Relaxed structures from a DFT study of gaseous Ti(NCO)4; name: tetrakis(isocyanato)titanium

They can include metastable forms and fragments. An ion may have rearranged or come apart. Learned potentials proposed many of the starting structures.

The neutral form of Ti(NCO)4 (4 C, 4 N, 4 O and 1 Ti atoms, singlet), relaxed in ωB97X-D3(BJ):
13
pbc="F F F"
Ti 0.004 0.003 0.006
O -4.095 -1.053 0.166
C -2.969 -0.757 0.127
N -1.804 -0.451 0.087
O 2.019 -1.625 3.358
C 1.466 -1.178 2.435
N 0.894 -0.715 1.48
O 1.648 -1.552 -3.574
C 1.203 -1.126 -2.585
N 0.742 -0.685 -1.562
O 0.415 4.219 0.028
C 0.299 3.06 0.021
N 0.179 1.86 0.013

The cation of Ti(NCO)4 (4 C, 4 N, 4 O and 1 Ti atoms, charge +1, doublet), relaxed in ωB97X-D3(BJ):
13
pbc="F F F"
Ti 0.092 -0.11 -0.007
O -4.036 -0.835 0.152
C -2.916 -0.576 0.115
N -1.728 -0.288 0.076
O 2.026 -1.864 3.26
C 1.509 -1.318 2.388
N 0.963 -0.728 1.468
O 1.732 -1.807 -3.46
C 1.289 -1.276 -2.538
N 0.822 -0.703 -1.566
O 0.022 4.345 0.061
C 0.081 3.189 0.038
N 0.145 1.969 0.012

The anion of Ti(NCO)4 (4 C, 4 N, 4 O and 1 Ti atoms, charge -1, doublet), relaxed in ωB97X-D3(BJ):
13
pbc="F F F"
Ti 0.004 -0.003 -0.003
O -4.095 -1.4 0.47
C -2.986 -1.001 0.315
N -1.878 -0.598 0.153
O 1.798 -1.664 3.602
C 1.339 -1.205 2.607
N 0.885 -0.742 1.608
O 1.842 -1.247 -3.752
C 1.34 -0.938 -2.72
N 0.837 -0.637 -1.684
O 0.44 4.321 -0.31
C 0.306 3.146 -0.201
N 0.168 1.969 -0.086

The neutral form of Ti(NCO)3 (3 C, 3 N, 3 O and 1 Ti atoms, doublet), relaxed in ωB97X-D3(BJ):
10
pbc="F F F"
Ti 0.015 -0.006 0.018
O -2.163 3.467 1.225
C -1.569 2.519 0.902
N -0.954 1.537 0.568
O -1.031 -3.845 1.578
C -0.743 -2.8 1.155
N -0.444 -1.717 0.717
O 3.158 0.4 -2.848
C 2.307 0.283 -2.063
N 1.425 0.162 -1.25

The cation of Ti(NCO)3 (3 C, 3 N, 3 O and 1 Ti atoms, charge +1, singlet), relaxed in ωB97X-D3(BJ):
10
pbc="F F F"
Ti -0.471 0.263 -0.665
O -0.808 2.943 2.498
C -0.778 2.254 1.585
N -0.753 1.52 0.601
O -1.761 -3.49 0.586
C -1.465 -2.461 0.182
N -1.156 -1.358 -0.259
O 3.545 0.008 -1.723
C 2.425 0.106 -1.511
N 1.221 0.215 -1.295

The anion of Ti(NCO)3 (3 C, 3 N, 3 O and 1 Ti atoms, charge -1, triplet), relaxed in ωB97X-D3(BJ):
10
pbc="F F F"
Ti -0.067 0.133 0.049
O -2.085 3.836 1.368
C -1.542 2.841 1.016
N -0.997 1.843 0.663
O -0.95 -3.95 1.503
C -0.724 -2.844 1.123
N -0.502 -1.739 0.746
O 3.157 -0.14 -2.965
C 2.289 -0.042 -2.155
N 1.422 0.061 -1.349
